Relaxed structures: LaCoPoO6

One point defect at a time was put into LaCoPoO6: O vacancy; La interstitial; He interstitial. The perfect cell has 27 atoms. In each cell the atoms and the lattice relaxed.

LaCoPoO6 (P312), relaxed in r2SCAN:
{"group": "P312", "cell": {"a": 5.191, "c": 5.251}, "sites": [["Co", "1d", "1/3", "2/3", 0.5], ["La", "1a", 0, 0, 0], ["O", "6l", 0.0241, 0.3802, 0.7096], ["Po", "1f", "2/3", "1/3", 0.5]]}

A neutral O vacancy in LaCoPoO6 (P312), 27-atom cell, relaxed in r2SCAN:
26
Lattice="-2.588 4.5063 5.2045 -2.5949 -4.6245 5.306 5.0981 -0.0539 5.2123" pbc="T T T"
O -1.035 -1.497 3.711
O 1.768 -0.177 3.665
La 5.014 -0.064 5.252
La 0.221 -0.12 5.467
O -1.54 2.747 6.642
O 3.066 -0.173 6.674
O -1.94 -0.143 6.72
O -1.768 -2.887 6.793
O 0.948 -1.815 6.776
O 0.963 1.675 6.824
Co -2.524 -1.51 7.76
Co -0.033 2.941 7.819
Po -0.049 -3.205 7.928
Co 2.482 -1.581 7.853
Po -2.627 1.491 7.886
Po 2.668 1.467 7.999
O -3.282 -0.215 8.917
O 1.657 -0.224 8.872
O -0.874 1.659 8.948
O 1.47 2.956 8.941
O 1.684 -2.909 8.997
O -1.192 -1.828 9.015
La -0.013 -0.181 10.503
O 0.99 -1.744 11.943
O -1.989 -0.283 12.013
O 0.764 1.632 11.979

A neutral O vacancy in LaCoPoO6 (P312), 27-atom cell, relaxed in PBEsol:
26
Lattice="-2.6079 4.5264 5.1228 -2.5803 -4.6043 5.2048 5.124 -0.0629 5.1315" pbc="T T T"
O -1.05 -1.434 3.642
O 1.763 -0.25 3.612
La 5.071 -0.081 5.176
La 0.187 -0.094 5.371
O -1.51 2.759 6.506
O 3.122 -0.16 6.574
O -1.964 -0.147 6.58
O -1.788 -2.864 6.674
O 0.99 -1.758 6.659
O 0.962 1.689 6.698
Co -2.521 -1.509 7.642
Co 2.517 -1.558 7.725
Co -0.029 2.945 7.682
Po -0.017 -3.193 7.816
Po -2.643 1.509 7.761
Po 2.696 1.495 7.88
O 1.675 -0.229 8.735
O -3.317 -0.254 8.779
O -0.813 1.645 8.78
O 1.463 2.997 8.792
O 1.782 -2.886 8.853
O -1.236 -1.796 8.898
La -0.01 -0.137 10.328
O 1.019 -1.707 11.73
O -1.97 -0.278 11.795
O 0.748 1.694 11.76

A neutral La interstitial in LaCoPoO6 (P312), 27-atom cell, spin-polarized, relaxed in r2SCAN:
{"group": "R32", "cell": {"a": 9.21, "c": 15.826}, "sites": [["Co", "9e", 0, 0.6648, 0.5], ["La", "3a", 0, 0, 0], ["La", "9d", 0, 0.3701, 0], ["O", "18f", 0.0694, 0.8547, 0.4275], ["O", "18f", 0.077, 0.5625, 0.4197], ["O", "18f", 0.0954, 0.8814, 0.1081], ["Po", "3b", 0, 0, 0.5], ["Po", "6c", 0, 0, 0.1967]]}

A neutral La interstitial in LaCoPoO6 (P312), 27-atom cell, spin-polarized, relaxed in PBEsol:
{"group": "R32", "cell": {"a": 9.238, "c": 15.528}, "sites": [["Co", "9e", 0, 0.6617, 0.5], ["La", "3a", 0, 0, 0], ["La", "9d", 0, 0.3685, 0], ["O", "18f", 0.0694, 0.8467, 0.4257], ["O", "18f", 0.0711, 0.5555, 0.4208], ["O", "18f", 0.092, 0.88, 0.1094], ["Po", "3b", 0, 0, 0.5], ["Po", "6c", 0, 0, 0.2003]]}

A neutral He interstitial in LaCoPoO6 (P312), 27-atom cell, relaxed in r2SCAN:
{"group": "R32", "cell": {"a": 8.974, "c": 15.89}, "sites": [["Co", "9d", 0, 0.6681, 0], ["He", "3b", 0, 0, 0.5], ["La", "9e", 0, 0.3354, 0.5], ["O", "18f", 0.0863, 0.865, 0.9299], ["O", "18f", 0.0874, 0.8629, 0.2626], ["O", "18f", 0.0931, 0.8676, 0.6001], ["Po", "3a", 0, 0, 0], ["Po", "6c", 0, 0, 0.331]]}
